Relaxed crystal structures

Mn(BF4)2 (Pnma), relaxed in r2SCAN+U:
{"group": "Pnma", "cell": {"a": 8.528, "b": 5.458, "c": 10.834}, "sites": [["Mn", "4c", 0.2464, 0.25, 0.1079], ["B", "4c", 0.1495, 0.25, 0.4097], ["B", "4c", 0.5004, 0.25, 0.6563], ["F", "4c", 0.0648, 0.25, 0.9634], ["F", "4c", 0.1121, 0.25, 0.7542], ["F", "4c", 0.2616, 0.25, 0.3155], ["F", "4c", 0.4976, 0.25, 0.1408], ["F", "8d", 0.097, 0.5409, 0.1674], ["F", "8d", 0.1682, 0.0397, 0.4825]]}

Mn4Fe4F25 (P1), relaxed in r2SCAN+U:
{"group": "P1", "cell": {"a": 7.568, "b": 7.584, "c": 9.184, "alpha": 112.62, "beta": 114.15, "gamma": 91.23}, "sites": [["Mn", "1a", 0, 0, 0], ["Mn", "1a", 0.0032, 0.5024, 0.0002], ["Mn", "1a", 0.2527, 0.2543, 0.5028], ["Mn", "1a", 0.7518, 0.2549, 0.4992], ["Fe", "1a", 0.2472, 0.75, 0.4934], ["Fe", "1a", 0.5001, 0.9994, 0.0052], ["Fe", "1a", 0.5023, 0.4994, 0.9994], ["Fe", "1a", 0.7477, 0.7529, 0.4987], ["F", "1a", 0.0177, 0.7422, 0.5312], ["F", "1a", 0.0538, 0.7893, 0.0472], ["F", "1a", 0.0768, 0.5857, 0.2411], ["F", "1a", 0.1768, 0.1751, 0.2681], ["F", "1a", 0.2027, 0.9862, 0.461], ["F", "1a", 0.2262, 0.007, 0.9548], ["F", "1a", 0.271, 0.4956, 0.044], ["F", "1a", 0.2918, 0.5191, 0.5365], ["F", "1a", 0.3259, 0.3405, 0.7439], ["F", "1a", 0.408, 0.9005, 0.7472], ["F", "1a", 0.4507, 0.7251, 0.9558], ["F", "1a", 0.4693, 0.7452, 0.4439], ["F", "1a", 0.541, 0.2679, 0.0357], ["F", "1a", 0.5423, 0.2647, 0.5495], ["F", "1a", 0.57, 0.0749, 0.2446], ["F", "1a", 0.5837, 0.0949, 0.7296], ["F", "1a", 0.6652, 0.6642, 0.2449], ["F", "1a", 0.7025, 0.4783, 0.4515], ["F", "1a", 0.7336, 0.5066, 0.9561], ["F", "1a", 0.7703, 0.9926, 0.0425], ["F", "1a", 0.7984, 0.0229, 0.5384], ["F", "1a", 0.8296, 0.8212, 0.7405], ["F", "1a", 0.9319, 0.4236, 0.7663], ["F", "1a", 0.9623, 0.2207, 0.9682], ["F", "1a", 0.9636, 0.2573, 0.4539]]}

HgMnF4 (I41md), relaxed in r2SCAN:
{"group": "I4_1md", "cell": {"a": 7.012, "c": 7.155}, "sites": [["Mn", "4a", 0, 0, 0], ["Hg", "4a", 0, 0, 0.5058], ["F", "8b", 0, 0.3005, 0.0263], ["F", "8b", 0, 0.3074, 0.4756]]}

Mn2Fe3F15 (C2/c), relaxed in r2SCAN:
{"group": "C2/c", "cell": {"a": 8.661, "b": 5.119, "c": 23.1, "beta": 104.37}, "sites": [["Fe", "4a", 0, 0, 0], ["Mn", "8f", 0.3995, 0.0159, 0.0999], ["Fe", "8f", 0.8019, 0.0296, 0.1999], ["F", "8f", 0.8946, 0.1899, 0.0484], ["F", "8f", 0.0075, 0.6902, 0.0514], ["F", "8f", 0.2056, 0.121, 0.0506], ["F", "8f", 0.4051, 0.3458, 0.1504], ["F", "8f", 0.291, 0.8424, 0.1482], ["F", "8f", 0.5934, 0.9158, 0.1501], ["F", "8f", 0.6938, 0.235, 0.2485], ["F", "4e", 0, 0.1532, 0.25]]}

MnFeF6 (P1), relaxed in r2SCAN+U:
{"group": "P1", "cell": {"a": 7.393, "b": 7.405, "c": 8.931, "alpha": 109.92, "beta": 115.08, "gamma": 92.89}, "sites": [["Mn", "1a", 0, 0, 0], ["Mn", "1a", 0.0054, 0.5027, 0.0021], ["Mn", "1a", 0.2531, 0.2545, 0.5022], ["Mn", "1a", 0.7492, 0.2467, 0.4996], ["Fe", "1a", 0.2524, 0.7538, 0.4999], ["Fe", "1a", 0.4985, 0.9968, -0.0001], ["Fe", "1a", 0.5035, 0.4995, 0.9997], ["Fe", "1a", 0.7493, 0.7469, 0.4998], ["F", "1a", 0.0255, 0.7186, 0.5459], ["F", "1a", 0.0889, 0.7979, 0.0614], ["F", "1a", 0.0715, 0.5743, 0.2444], ["F", "1a", 0.1859, 0.1935, 0.2671], ["F", "1a", 0.1738, 0.9809, 0.4484], ["F", "1a", 0.2195, 0.0286, 0.9416], ["F", "1a", 0.2776, 0.4731, 0.0554], ["F", "1a", 0.3296, 0.5262, 0.5535], ["F", "1a", 0.3229, 0.32, 0.7445], ["F", "1a", 0.4274, 0.9253, 0.7465], ["F", "1a", 0.4183, 0.7164, 0.9393], ["F", "1a", 0.4697, 0.7745, 0.4394], ["F", "1a", 0.5768, 0.2727, 0.0465], ["F", "1a", 0.5478, 0.221, 0.5626], ["F", "1a", 0.5583, 0.0599, 0.2414], ["F", "1a", 0.6775, 0.6722, 0.2459], ["F", "1a", 0.6656, 0.4689, 0.4466], ["F", "1a", 0.7302, 0.526, 0.9459], ["F", "1a", 0.7777, 0.9701, 0.0555], ["F", "1a", 0.834, 0.0232, 0.5502], ["F", "1a", 0.8144, 0.8095, 0.7424], ["F", "1a", 0.9433, 0.4357, 0.7673], ["F", "1a", 0.9186, 0.2084, 0.9472], ["F", "1a", 0.9568, 0.2797, 0.4457]]}
